Relaxed structures from a DFT study of the reaction NH2* + H2O2 → OOH* + NH3 (surface group's replacement) on amorphous Si2N2O with 1.7 NH2, 3.4 OH and 3.4 NH per nm²

They can include metastable forms and reference structures, such as a clean host or a free molecule. Learned potentials proposed many of the starting structures, and made any amorphous part.

A slab (H24N38O18Si35), relaxed in r2SCAN+rVV10 with the first 43 atoms held:
115
Lattice="10.922 0 0 0.0679 10.7905 0 0 0 25" pbc="T T F"
H 0.708 9.594 6
H 10.115 7.177 6.79
N 0.896 10.101 6.853
H 7.609 5.787 6.981
H 4.85 7.588 7.139
H 3.106 3.447 7.18
H 0.412 4.178 7.151
H 6.426 8.573 7.28
H 3.903 5.499 7.486
H 7.761 3.693 7.649
O 9.733 1.228 7.785
H 4.053 0.94 7.923
N 7.094 8.241 7.956
Si 10.594 10.637 7.956
N 2.712 3.195 8.079
Si 4.576 6.609 8.206
Si 7.427 6.565 8.23
Si 10.137 7.73 8.165
N 9.49 9.339 8.226
N 7.232 0.273 8.261
Si 1.631 9.395 8.302
H 3.095 9.39 8.338
N 7.762 3.069 8.437
Si 1.142 3.917 8.402
H 6.286 0.528 8.525
Si 8.35 1.501 8.583
N 0.922 7.84 8.628
Si 3.59 1.934 8.909
Si 7.85 9.495 8.861
N 6.018 6.035 9.082
N 8.939 6.819 9.06
N 0.775 10.541 9.269
N 3.588 7.161 9.469
O 0.424 2.97 9.571
N 1.164 5.246 9.554
Si 1.85 6.815 9.665
O 4.874 2.335 9.835
O 2.588 1.441 10.069
Si 8.107 3.356 10.133
N 8.503 1.684 10.305
N 9.365 4.446 10.44
Si 9.002 6.091 10.548
Si 0.161 4.258 10.594
Si 1.458 0.44 10.608
N 7.651 9.656 10.614
Si 6.162 5.465 10.729
N 6.686 3.828 10.954
Si 3.834 7.177 11.188
Si 7.765 0.535 11.253
Si 5.567 2.564 11.289
O 10.337 6.606 11.29
N 2.103 7.257 11.347
O 2.451 10.036 11.27
N 7.522 6.309 11.388
O 4.795 5.891 11.498
N 0.431 1.041 11.884
N 6.265 1.106 11.965
O 4.39 8.375 12.141
Si 1.806 8.781 12.067
N 0.135 9.107 12.069
O 4.598 3.359 12.3
N 0.42 4.018 12.322
Si 7.957 9.213 12.328
Si 10.423 7.64 12.55
N 8.798 10.73 12.534
Si 10.465 10.612 12.677
Si 0.831 2.415 12.867
Si 7.999 6.416 13.03
N 8.825 7.915 12.972
N 2.449 2.228 13.328
N 6.637 9.342 13.433
Si 5.926 0.188 13.457
Si 3.677 3.374 13.601
Si 10.745 5.072 13.707
N 0.363 6.741 13.701
N 2.308 8.681 13.719
Si 3.986 8.98 13.66
N 8.981 5.154 13.753
N 4.312 10.689 13.759
O 3.173 4.821 14.101
O 10.902 2.145 14.264
N 6.872 6.456 14.293
O 10.724 10.466 14.304
Si 3.243 1.13 14.418
O 6.611 1.038 14.685
Si 6.446 8.104 14.718
Si 1.373 7.673 14.775
N 4.359 2.428 14.889
O 6.73 3.764 14.925
N 4.773 8.211 14.95
Si 7.714 5.06 14.985
Si 0.329 0.872 15.229
N 0.604 4.573 15.154
Si 6.006 2.374 15.392
H 4.244 7.465 15.398
N 2.013 0.675 15.52
H 0.328 3.685 15.541
Si 2.244 5.012 15.463
H 10.778 9.09 15.517
N 2.349 6.679 15.781
O 0.494 8.472 15.899
O 7.339 8.526 16.023
H 2.281 10.744 16.204
H 3.334 3.371 16.43
H 7.741 7.784 16.489
N 8.297 5.268 16.568
H 9.543 0.866 16.651
O 10.5 0.959 16.659
O 2.82 4.146 16.711
H 9.261 5.557 16.672
H 2.207 6.918 16.757
N 6.298 2.188 17.063
H 8.061 4.573 17.262
H 6.248 1.253 17.441
H 5.907 2.848 17.719

A slab (H26N38O20Si35), relaxed in r2SCAN+rVV10 with the first 43 atoms held:
119
Lattice="10.922 0 0 0.0679 10.7905 0 0 0 25" pbc="T T F"
H 0.708 9.594 6
H 10.115 7.177 6.79
N 0.896 10.101 6.853
H 7.609 5.787 6.981
H 4.85 7.588 7.139
H 3.106 3.447 7.18
H 0.412 4.178 7.151
H 6.426 8.573 7.28
H 3.903 5.499 7.486
H 7.761 3.693 7.649
O 9.733 1.228 7.785
H 4.053 0.94 7.923
N 7.094 8.241 7.956
Si 10.594 10.637 7.956
N 2.712 3.195 8.079
Si 4.576 6.609 8.206
Si 7.427 6.565 8.23
Si 10.137 7.73 8.165
N 9.49 9.339 8.226
N 7.232 0.273 8.261
Si 1.631 9.395 8.302
H 3.095 9.39 8.338
N 7.762 3.069 8.437
Si 1.142 3.917 8.402
H 6.286 0.528 8.525
Si 8.35 1.501 8.583
N 0.922 7.84 8.628
Si 3.59 1.934 8.909
Si 7.85 9.495 8.861
N 6.018 6.035 9.082
N 8.939 6.819 9.06
N 0.775 10.541 9.269
N 3.588 7.161 9.469
O 0.424 2.97 9.571
N 1.164 5.246 9.554
Si 1.85 6.815 9.665
O 4.874 2.335 9.835
O 2.588 1.441 10.069
Si 8.107 3.356 10.133
N 8.503 1.684 10.305
N 9.365 4.446 10.44
Si 9.002 6.091 10.548
Si 0.161 4.258 10.594
Si 1.458 0.439 10.608
N 7.652 9.66 10.612
Si 6.162 5.466 10.729
N 6.687 3.828 10.954
Si 3.831 7.173 11.19
Si 7.766 0.538 11.258
Si 5.568 2.565 11.288
O 10.335 6.606 11.293
N 2.1 7.255 11.347
O 2.45 10.034 11.27
N 7.523 6.309 11.388
O 4.795 5.887 11.496
N 0.428 1.039 11.884
N 6.268 1.112 11.976
Si 1.805 8.78 12.069
N 0.134 9.108 12.073
O 4.384 8.364 12.152
O 4.589 3.36 12.289
N 0.415 4.021 12.322
Si 7.956 9.211 12.322
N 8.795 10.729 12.539
Si 10.425 7.64 12.554
Si 10.464 10.612 12.681
Si 0.824 2.419 12.863
Si 8.006 6.418 13.029
N 8.825 7.918 12.973
N 2.443 2.231 13.323
N 6.627 9.334 13.416
Si 5.913 0.177 13.453
Si 3.675 3.372 13.591
Si 10.74 5.071 13.715
N 0.361 6.74 13.708
N 2.3 8.68 13.722
Si 3.976 8.974 13.667
N 4.298 10.684 13.745
N 8.978 5.157 13.765
O 3.179 4.824 14.087
O 10.892 2.147 14.257
N 6.863 6.457 14.276
O 10.717 10.47 14.31
Si 3.236 1.126 14.406
O 6.579 0.985 14.727
Si 6.434 8.092 14.702
O 6.766 3.709 14.814
Si 1.367 7.676 14.784
N 4.359 2.422 14.876
Si 7.672 5.052 14.963
N 4.772 8.229 14.966
N 0.622 4.561 15.144
Si 0.326 0.88 15.226
Si 6.012 2.373 15.379
Si 2.251 5.023 15.444
N 2.01 0.678 15.515
H 4.272 7.496 15.464
H 10.768 9.083 15.535
H 0.336 3.69 15.561
N 2.35 6.68 15.78
O 0.501 8.481 15.91
O 7.384 8.405 16.001
H 2.276 10.745 16.198
H 3.331 3.346 16.361
H 7.257 9.262 16.415
N 8.06 5.233 16.612
H 9.546 1.019 16.658
O 10.506 0.994 16.66
O 2.858 4.138 16.681
H 2.254 6.926 16.759
H 8.73 5.947 16.865
N 6.331 2.324 17.05
H 8.187 4.398 17.168
H 6.401 5.994 17.23
O 5.474 6.215 17.471
H 6.096 1.492 17.571
H 6.07 3.151 17.584
H 4.26 4.78 17.677
O 5.102 4.97 18.133

A slab (H26N38O20Si35), relaxed in r2SCAN+rVV10 with the first 43 atoms held:
119
Lattice="10.922 0 0 0.0679 10.7905 0 0 0 25" pbc="T T F"
H 0.708 9.594 6
H 10.115 7.177 6.79
N 0.896 10.101 6.853
H 7.609 5.787 6.981
H 4.85 7.588 7.139
H 3.106 3.447 7.18
H 0.412 4.178 7.151
H 6.426 8.573 7.28
H 3.903 5.499 7.486
H 7.761 3.693 7.649
O 9.733 1.228 7.785
H 4.053 0.94 7.923
N 7.094 8.241 7.956
Si 10.594 10.637 7.956
N 2.712 3.195 8.079
Si 4.576 6.609 8.206
Si 7.427 6.565 8.23
Si 10.137 7.73 8.165
N 9.49 9.339 8.226
N 7.232 0.273 8.261
Si 1.631 9.395 8.302
H 3.095 9.39 8.338
N 7.762 3.069 8.437
Si 1.142 3.917 8.402
H 6.286 0.528 8.525
Si 8.35 1.501 8.583
N 0.922 7.84 8.628
Si 3.59 1.934 8.909
Si 7.85 9.495 8.861
N 6.018 6.035 9.082
N 8.939 6.819 9.06
N 0.775 10.541 9.269
N 3.588 7.161 9.469
O 0.424 2.97 9.571
N 1.164 5.246 9.554
Si 1.85 6.815 9.665
O 4.874 2.335 9.835
O 2.588 1.441 10.069
Si 8.107 3.356 10.133
N 8.503 1.684 10.305
N 9.365 4.446 10.44
Si 9.002 6.091 10.548
Si 0.161 4.258 10.594
Si 1.459 0.438 10.608
N 7.656 9.655 10.61
Si 6.164 5.467 10.73
N 6.687 3.829 10.955
Si 3.831 7.173 11.191
Si 7.764 0.535 11.254
Si 5.568 2.563 11.289
O 10.334 6.613 11.289
N 2.101 7.256 11.347
O 2.451 10.034 11.272
N 7.525 6.314 11.391
O 4.795 5.887 11.498
N 0.43 1.037 11.884
N 6.262 1.102 11.962
Si 1.812 8.78 12.074
N 0.14 9.108 12.091
O 4.381 8.362 12.157
O 4.594 3.355 12.297
N 0.419 4.018 12.319
Si 7.956 9.207 12.32
N 8.796 10.726 12.535
Si 10.431 7.636 12.556
Si 10.463 10.615 12.682
Si 0.83 2.417 12.859
Si 8.008 6.42 13.034
N 8.833 7.92 12.987
N 2.446 2.224 13.324
Si 5.916 0.175 13.449
N 6.628 9.329 13.409
Si 3.677 3.366 13.599
Si 10.74 5.062 13.711
N 0.369 6.725 13.699
N 2.305 8.675 13.729
Si 3.982 8.967 13.678
N 8.979 5.153 13.761
N 4.302 10.678 13.755
O 3.173 4.817 14.096
O 10.888 2.158 14.248
N 6.88 6.467 14.293
O 10.706 10.489 14.321
Si 3.238 1.122 14.415
O 6.594 1.01 14.687
Si 6.439 8.109 14.721
O 6.724 3.73 14.794
Si 1.368 7.663 14.78
N 4.353 2.418 14.89
Si 7.673 5.039 14.959
N 4.777 8.218 14.975
N 0.612 4.557 15.149
Si 0.321 0.907 15.233
Si 6.015 2.372 15.369
H 10.88 9.19 15.413
N 2.002 0.69 15.522
Si 2.243 5.014 15.452
H 4.284 7.475 15.464
H 0.315 3.696 15.578
N 2.334 6.672 15.789
O 0.455 8.484 15.859
H 8.238 8.525 15.986
O 7.279 8.543 16.056
H 2.202 0.001 16.238
H 3.321 3.337 16.368
N 8.103 5.145 16.604
H 9.538 1.012 16.671
O 10.5 1.022 16.663
O 2.848 4.13 16.689
H 2.272 6.931 16.766
H 8.899 5.708 16.871
N 6.373 2.296 17.029
H 8.074 4.286 17.138
H 6.442 6.003 17.247
O 5.501 6.193 17.45
H 6.269 1.413 17.507
H 6.058 3.067 17.612
H 4.283 4.763 17.652
O 5.14 4.932 18.088

A slab (H26N38O20Si35), relaxed in r2SCAN+rVV10 with the first 43 atoms held:
119
Lattice="10.922 0 0 0.0679 10.7905 0 0 0 25" pbc="T T F"
H 0.708 9.594 6
H 10.115 7.177 6.79
N 0.896 10.101 6.853
H 7.609 5.787 6.981
H 4.85 7.588 7.139
H 3.106 3.447 7.18
H 0.412 4.178 7.151
H 6.426 8.573 7.28
H 3.903 5.499 7.486
H 7.761 3.693 7.649
O 9.733 1.228 7.785
H 4.053 0.94 7.923
N 7.094 8.241 7.956
Si 10.594 10.637 7.956
N 2.712 3.195 8.079
Si 4.576 6.609 8.206
Si 7.427 6.565 8.23
Si 10.137 7.73 8.165
N 9.49 9.339 8.226
N 7.232 0.273 8.261
Si 1.631 9.395 8.302
H 3.095 9.39 8.338
N 7.762 3.069 8.437
Si 1.142 3.917 8.402
H 6.286 0.528 8.525
Si 8.35 1.501 8.583
N 0.922 7.84 8.628
Si 3.59 1.934 8.909
Si 7.85 9.495 8.861
N 6.018 6.035 9.082
N 8.939 6.819 9.06
N 0.775 10.541 9.269
N 3.588 7.161 9.469
O 0.424 2.97 9.571
N 1.164 5.246 9.554
Si 1.85 6.815 9.665
O 4.874 2.335 9.835
O 2.588 1.441 10.069
Si 8.107 3.356 10.133
N 8.503 1.684 10.305
N 9.365 4.446 10.44
Si 9.002 6.091 10.548
Si 0.161 4.258 10.594
Si 1.456 0.44 10.61
N 7.652 9.659 10.612
Si 6.162 5.466 10.729
N 6.688 3.829 10.952
Si 3.832 7.174 11.187
Si 7.765 0.539 11.257
Si 5.568 2.569 11.288
O 10.333 6.608 11.295
N 2.102 7.256 11.347
O 2.447 10.033 11.271
N 7.524 6.306 11.392
O 4.795 5.889 11.496
N 0.426 1.036 11.889
N 6.271 1.116 11.973
O 4.394 8.368 12.138
Si 1.804 8.779 12.069
N 0.133 9.108 12.081
O 4.597 3.376 12.288
N 0.415 4.021 12.323
Si 7.956 9.21 12.321
N 8.794 10.727 12.537
Si 10.421 7.64 12.557
Si 10.46 10.611 12.689
Si 0.829 2.419 12.863
Si 8.001 6.412 13.035
N 8.82 7.914 12.977
N 2.452 2.234 13.297
N 6.632 9.337 13.418
Si 5.927 0.188 13.457
Si 3.674 3.379 13.587
Si 10.752 5.076 13.715
N 0.365 6.745 13.707
N 2.313 8.677 13.718
Si 3.989 8.977 13.652
N 4.313 10.683 13.73
N 8.989 5.163 13.773
O 3.185 4.824 14.107
O 10.915 2.144 14.267
N 6.859 6.438 14.288
O 10.699 10.462 14.323
Si 3.248 1.127 14.375
O 6.585 1.005 14.724
Si 6.443 8.09 14.696
Si 1.38 7.672 14.78
N 4.36 2.417 14.85
O 6.844 3.677 14.895
Si 7.713 5.046 14.98
N 4.776 8.216 14.951
Si 0.343 0.863 15.219
N 0.617 4.571 15.15
Si 5.982 2.378 15.399
H 4.241 7.478 15.406
N 2.032 0.65 15.473
H 0.335 3.689 15.547
Si 2.253 5.009 15.468
H 10.767 9.066 15.545
N 2.359 6.679 15.782
O 0.518 8.478 15.91
O 7.395 8.43 15.987
H 2.3 10.686 16.12
H 7.444 9.359 16.232
H 3.464 3.47 16.495
O 10.497 0.936 16.644
N 8.278 5.206 16.595
O 2.795 4.133 16.72
H 8.687 6.113 16.796
H 2.202 6.908 16.758
N 6.003 2.413 17.091
H 10.759 1.702 17.186
H 9.497 4.015 17.276
H 7.582 5.005 17.305
H 8.917 1.731 17.559
H 5.374 1.836 17.628
H 6.859 2.598 17.6
O 9.929 3.306 17.826
O 8.766 2.496 18.143

A slab (H26N38O20Si35), relaxed in r2SCAN+rVV10 with the first 43 atoms held:
119
Lattice="10.922 0 0 0.0679 10.7905 0 0 0 25" pbc="T T F"
H 0.708 9.594 6
H 10.115 7.177 6.79
N 0.896 10.101 6.853
H 7.608 5.787 6.981
H 4.85 7.588 7.139
H 3.106 3.447 7.18
H 0.412 4.178 7.15
H 6.426 8.573 7.28
H 3.903 5.499 7.486
H 7.761 3.693 7.649
O 9.733 1.228 7.785
H 4.053 0.94 7.923
N 7.094 8.241 7.956
Si 10.594 10.637 7.956
N 2.712 3.195 8.079
Si 4.576 6.609 8.206
Si 7.427 6.565 8.23
Si 10.137 7.73 8.165
N 9.49 9.339 8.226
N 7.232 0.273 8.261
Si 1.631 9.395 8.302
H 3.095 9.39 8.338
N 7.762 3.068 8.436
Si 1.142 3.917 8.402
H 6.286 0.528 8.525
Si 8.35 1.5 8.583
N 0.922 7.84 8.628
Si 3.59 1.934 8.909
Si 7.85 9.495 8.861
N 6.018 6.035 9.082
N 8.939 6.819 9.06
N 0.775 10.541 9.269
N 3.588 7.161 9.469
O 0.424 2.97 9.571
N 1.164 5.246 9.554
Si 1.85 6.815 9.665
O 4.874 2.335 9.835
O 2.588 1.441 10.069
Si 8.107 3.356 10.133
N 8.503 1.684 10.304
N 9.365 4.446 10.44
Si 9.002 6.091 10.548
Si 0.161 4.258 10.594
Si 1.457 0.442 10.606
N 7.65 9.659 10.615
Si 6.163 5.467 10.73
N 6.687 3.829 10.955
Si 3.833 7.178 11.189
Si 7.763 0.538 11.257
Si 5.568 2.563 11.289
O 10.338 6.603 11.29
N 2.102 7.257 11.347
O 2.452 10.038 11.268
N 7.524 6.313 11.389
O 4.798 5.894 11.5
N 0.427 1.042 11.879
N 6.266 1.108 11.976
O 4.384 8.377 12.144
Si 1.804 8.784 12.061
N 0.133 9.109 12.056
O 4.589 3.359 12.29
N 0.417 4.019 12.322
Si 7.957 9.215 12.328
Si 10.429 7.642 12.545
N 8.796 10.733 12.537
Si 10.464 10.611 12.671
Si 0.824 2.415 12.866
Si 8.008 6.43 13.029
N 8.833 7.924 12.972
N 2.443 2.227 13.325
N 6.641 9.336 13.44
Si 5.923 0.182 13.468
Si 3.672 3.372 13.59
Si 10.743 5.073 13.709
N 0.362 6.743 13.703
N 2.294 8.69 13.716
Si 3.971 8.978 13.662
N 8.981 5.16 13.753
N 4.307 10.685 13.761
O 3.175 4.826 14.081
O 10.894 2.141 14.261
N 6.88 6.472 14.288
O 10.73 10.459 14.295
Si 3.237 1.129 14.415
O 6.588 1.019 14.716
Si 6.42 8.105 14.727
O 6.736 3.736 14.795
Si 1.364 7.683 14.777
N 4.351 2.43 14.884
Si 7.68 5.05 14.946
N 4.749 8.2 14.948
N 0.62 4.564 15.145
Si 0.324 0.866 15.224
Si 6.008 2.392 15.374
Si 2.25 5.029 15.439
H 4.239 7.447 15.405
N 2.009 0.683 15.523
H 0.34 3.682 15.544
H 10.748 9.068 15.551
N 2.348 6.687 15.773
O 0.496 8.474 15.912
O 7.277 8.528 16.06
H 2.278 10.759 16.214
H 3.343 3.369 16.38
H 9.534 0.835 16.644
N 8.109 5.171 16.597
O 10.489 0.95 16.651
O 2.878 4.172 16.686
H 8.865 5.797 16.842
H 2.235 6.929 16.751
H 6.805 8.388 16.887
N 6.335 2.353 17.044
H 8.183 4.3 17.109
H 6.532 5.914 17.18
O 5.628 6.265 17.377
H 6.206 1.489 17.548
H 6.033 3.143 17.606
H 4.291 4.939 17.634
O 5.1 5.143 18.144

A slab (H24N38O18Si35), relaxed in r2SCAN+rVV10 with the first 43 atoms held:
115
Lattice="10.922 0 0 0.0679 10.7905 0 0 0 25" pbc="T T F"
H 0.708 9.594 6
H 10.115 7.177 6.79
N 0.896 10.101 6.853
H 7.608 5.787 6.981
H 4.85 7.588 7.139
H 3.106 3.447 7.18
H 0.412 4.178 7.15
H 6.426 8.573 7.28
H 3.903 5.499 7.486
H 7.761 3.693 7.649
O 9.733 1.228 7.785
H 4.053 0.94 7.923
N 7.094 8.241 7.956
Si 10.594 10.637 7.956
N 2.712 3.195 8.079
Si 4.576 6.609 8.206
Si 7.427 6.565 8.23
Si 10.137 7.73 8.165
N 9.49 9.339 8.226
N 7.232 0.273 8.261
Si 1.631 9.395 8.302
H 3.095 9.39 8.338
N 7.762 3.068 8.436
Si 1.142 3.917 8.402
H 6.286 0.528 8.525
Si 8.35 1.5 8.583
N 0.922 7.84 8.628
Si 3.59 1.934 8.909
Si 7.85 9.495 8.861
N 6.018 6.035 9.082
N 8.939 6.819 9.06
N 0.775 10.541 9.269
N 3.588 7.161 9.469
O 0.424 2.97 9.571
N 1.164 5.246 9.554
Si 1.85 6.815 9.665
O 4.874 2.335 9.835
O 2.588 1.441 10.069
Si 8.107 3.356 10.133
N 8.503 1.684 10.304
N 9.365 4.446 10.44
Si 9.002 6.091 10.548
Si 0.161 4.258 10.594
Si 1.458 0.439 10.61
N 7.65 9.661 10.608
Si 6.164 5.467 10.729
N 6.688 3.83 10.952
Si 3.832 7.17 11.187
Si 7.766 0.539 11.256
Si 5.568 2.57 11.287
O 10.336 6.606 11.293
N 2.102 7.252 11.348
O 2.45 10.032 11.27
N 7.523 6.311 11.391
O 4.795 5.886 11.496
N 0.432 1.037 11.892
N 6.27 1.117 11.972
O 4.391 8.363 12.141
Si 1.807 8.777 12.068
N 0.137 9.106 12.074
O 4.588 3.368 12.282
N 0.41 4.017 12.326
Si 7.958 9.209 12.312
N 8.797 10.726 12.533
Si 10.423 7.64 12.554
Si 10.463 10.609 12.682
Si 0.828 2.418 12.872
Si 8.003 6.417 13.036
N 8.824 7.918 12.97
N 2.449 2.235 13.322
Si 5.919 0.178 13.443
N 6.627 9.336 13.4
Si 3.681 3.375 13.591
Si 10.731 5.074 13.718
N 0.358 6.744 13.711
N 2.313 8.67 13.719
Si 3.989 8.971 13.655
N 4.306 10.679 13.729
N 8.973 5.158 13.765
O 3.183 4.82 14.103
O 10.916 2.133 14.278
N 6.866 6.466 14.294
O 10.706 10.455 14.313
Si 3.252 1.125 14.39
O 6.586 0.972 14.724
Si 6.452 8.111 14.698
O 6.774 3.702 14.78
Si 1.381 7.664 14.78
N 4.375 2.415 14.859
Si 7.669 5.052 14.979
N 4.781 8.224 14.959
N 0.608 4.563 15.146
Si 0.344 0.85 15.223
Si 6.027 2.371 15.357
H 4.262 7.469 15.403
N 2.034 0.631 15.491
H 0.315 3.687 15.546
Si 2.244 4.998 15.458
H 10.781 9.067 15.554
N 2.357 6.664 15.783
O 0.541 8.487 15.919
O 7.412 8.503 15.967
H 2.294 10.596 16.05
H 7.573 9.444 16.083
H 3.382 3.378 16.412
O 10.46 0.911 16.63
N 8.036 5.193 16.618
O 2.804 4.105 16.698
H 2.202 6.897 16.758
N 6.324 2.326 17.032
H 8.536 6.004 16.951
H 8.238 4.365 17.157
H 0.052 1.084 17.42
H 6.173 1.472 17.546
H 6.08 3.129 17.593

A slab (H23N37O20Si35), relaxed in r2SCAN+rVV10 with the first 43 atoms held:
115
Lattice="10.922 0 0 0.0679 10.7905 0 0 0 25" pbc="T T F"
H 0.708 9.594 6
H 10.115 7.177 6.79
N 0.896 10.101 6.853
H 7.609 5.787 6.981
H 4.85 7.588 7.139
H 3.106 3.447 7.18
H 0.412 4.178 7.151
H 6.426 8.573 7.28
H 3.903 5.499 7.486
H 7.761 3.693 7.649
O 9.733 1.228 7.785
H 4.053 0.94 7.923
N 7.094 8.241 7.956
Si 10.594 10.637 7.956
N 2.712 3.195 8.079
Si 4.576 6.609 8.206
Si 7.427 6.565 8.23
Si 10.137 7.73 8.165
N 9.49 9.339 8.226
N 7.232 0.273 8.261
Si 1.631 9.395 8.302
H 3.095 9.39 8.338
N 7.762 3.069 8.437
Si 1.142 3.917 8.402
H 6.286 0.528 8.525
Si 8.35 1.501 8.583
N 0.922 7.84 8.628
Si 3.59 1.934 8.909
Si 7.85 9.495 8.861
N 6.018 6.035 9.082
N 8.939 6.819 9.06
N 0.775 10.541 9.269
N 3.588 7.161 9.469
O 0.424 2.97 9.571
N 1.164 5.246 9.554
Si 1.85 6.815 9.665
O 4.874 2.335 9.835
O 2.588 1.441 10.069
Si 8.107 3.356 10.133
N 8.503 1.684 10.305
N 9.365 4.446 10.44
Si 9.002 6.091 10.548
Si 0.161 4.258 10.594
Si 1.459 0.439 10.608
N 7.654 9.656 10.611
Si 6.161 5.465 10.728
N 6.686 3.828 10.955
Si 3.832 7.173 11.188
Si 7.764 0.535 11.253
Si 5.565 2.564 11.292
O 10.336 6.607 11.29
N 2.101 7.255 11.347
O 2.452 10.034 11.27
N 7.52 6.315 11.385
O 4.794 5.886 11.497
N 0.432 1.04 11.885
N 6.262 1.103 11.96
O 4.388 8.366 12.145
Si 1.811 8.78 12.069
N 0.139 9.109 12.077
O 4.602 3.362 12.311
N 0.428 4.014 12.323
Si 7.956 9.212 12.324
Si 10.427 7.641 12.55
N 8.798 10.728 12.533
Si 10.465 10.614 12.682
Si 0.841 2.409 12.869
Si 8.003 6.424 13.023
N 8.829 7.918 12.975
N 2.458 2.215 13.33
Si 5.92 0.176 13.448
N 6.629 9.329 13.417
Si 3.682 3.36 13.616
N 8.976 5.138 13.72
Si 10.74 5.068 13.691
N 0.363 6.734 13.696
N 2.313 8.672 13.721
Si 3.99 8.97 13.665
N 4.308 10.678 13.754
O 3.143 4.797 14.117
O 10.915 2.155 14.269
N 6.886 6.454 14.3
O 10.725 10.478 14.308
Si 3.249 1.119 14.426
O 6.602 1.012 14.679
Si 6.455 8.108 14.732
Si 1.373 7.668 14.773
N 4.372 2.413 14.895
O 6.761 3.733 14.919
Si 7.707 5.04 14.933
N 4.782 8.21 14.958
Si 0.334 0.881 15.239
N 0.549 4.601 15.183
Si 6.024 2.35 15.406
H 4.26 7.473 15.426
N 2.017 0.671 15.526
H 0.289 3.693 15.542
Si 2.218 5.001 15.478
H 10.793 9.108 15.496
N 2.334 6.668 15.787
O 0.479 8.464 15.885
O 7.318 8.522 16.045
H 2.286 10.77 16.239
H 10.026 5.871 16.311
H 8.061 7.947 16.274
H 3.341 3.383 16.477
O 8.284 5.1 16.487
O 9.163 6.269 16.555
H 9.551 0.94 16.682
O 10.512 0.973 16.668
O 2.761 4.12 16.723
H 2.215 6.92 16.762
N 6.347 2.195 17.056
H 6.175 1.337 17.554
H 6.411 2.988 17.672

A slab (H23N37O20Si35), relaxed in r2SCAN+rVV10 with the first 43 atoms held:
115
Lattice="10.922 0 0 0.0679 10.7905 0 0 0 25" pbc="T T F"
H 0.708 9.594 6
H 10.115 7.177 6.79
N 0.896 10.101 6.853
H 7.609 5.787 6.981
H 4.85 7.588 7.139
H 3.106 3.447 7.18
H 0.412 4.178 7.151
H 6.426 8.573 7.28
H 3.903 5.499 7.486
H 7.761 3.693 7.649
O 9.733 1.228 7.785
H 4.053 0.94 7.923
N 7.094 8.241 7.956
Si 10.594 10.637 7.956
N 2.712 3.195 8.079
Si 4.576 6.609 8.206
Si 7.427 6.565 8.23
Si 10.137 7.73 8.165
N 9.49 9.339 8.226
N 7.232 0.273 8.261
Si 1.631 9.395 8.302
H 3.095 9.39 8.338
N 7.762 3.069 8.437
Si 1.142 3.917 8.402
H 6.286 0.528 8.525
Si 8.35 1.501 8.583
N 0.922 7.84 8.628
Si 3.59 1.934 8.909
Si 7.85 9.495 8.861
N 6.018 6.035 9.082
N 8.939 6.819 9.06
N 0.775 10.541 9.269
N 3.588 7.161 9.469
O 0.424 2.97 9.571
N 1.164 5.246 9.554
Si 1.85 6.815 9.665
O 4.874 2.335 9.835
O 2.588 1.441 10.069
Si 8.107 3.356 10.133
N 8.503 1.684 10.305
N 9.365 4.446 10.44
Si 9.002 6.091 10.548
Si 0.161 4.258 10.594
Si 1.459 0.438 10.608
N 7.658 9.651 10.609
Si 6.162 5.465 10.73
N 6.685 3.827 10.956
Si 7.764 0.532 11.25
Si 3.831 7.174 11.189
Si 5.564 2.561 11.292
O 10.333 6.613 11.29
N 2.1 7.256 11.346
O 2.451 10.033 11.269
N 7.524 6.312 11.39
O 4.793 5.886 11.498
N 0.435 1.04 11.888
N 6.255 1.091 11.946
O 4.381 8.369 12.148
Si 1.809 8.781 12.071
N 0.138 9.11 12.087
O 4.604 3.342 12.327
N 0.431 4.018 12.318
Si 7.959 9.206 12.318
N 8.796 10.725 12.531
Si 10.431 7.638 12.556
Si 10.464 10.618 12.685
Si 0.839 2.416 12.868
Si 8.009 6.421 13.03
N 8.832 7.92 12.989
N 2.453 2.221 13.35
Si 5.914 0.167 13.435
N 6.626 9.321 13.404
Si 3.683 3.361 13.631
Si 10.757 5.065 13.707
N 0.374 6.729 13.695
N 2.305 8.676 13.724
Si 3.98 8.969 13.67
N 8.993 5.155 13.755
N 4.303 10.678 13.766
O 3.186 4.808 14.139
O 10.887 2.163 14.249
N 6.873 6.451 14.286
O 10.711 10.493 14.319
Si 3.235 1.115 14.445
O 6.62 1.018 14.643
O 6.745 3.724 14.721
Si 6.434 8.098 14.711
Si 1.368 7.666 14.778
N 4.363 2.406 14.924
Si 7.694 5.028 14.931
N 4.768 8.194 14.956
Si 0.303 0.913 15.247
N 0.604 4.569 15.159
Si 6.032 2.375 15.301
H 4.239 7.45 15.404
H 10.873 9.19 15.42
N 1.988 0.688 15.539
Si 2.24 5.008 15.491
H 0.327 3.684 15.554
N 2.334 6.68 15.793
O 0.454 8.483 15.857
H 8.205 8.554 16.016
O 7.246 8.519 16.062
H 2.188 0.031 16.285
H 3.352 3.411 16.554
N 8.238 5.027 16.562
O 10.466 1.031 16.661
H 9.502 1.109 16.681
H 9.164 5.415 16.705
O 2.783 4.166 16.761
H 2.222 6.932 16.768
O 6.261 2.365 16.944
O 7.728 2.261 17.043
H 7.987 3.218 17.035
H 7.61 5.423 17.252
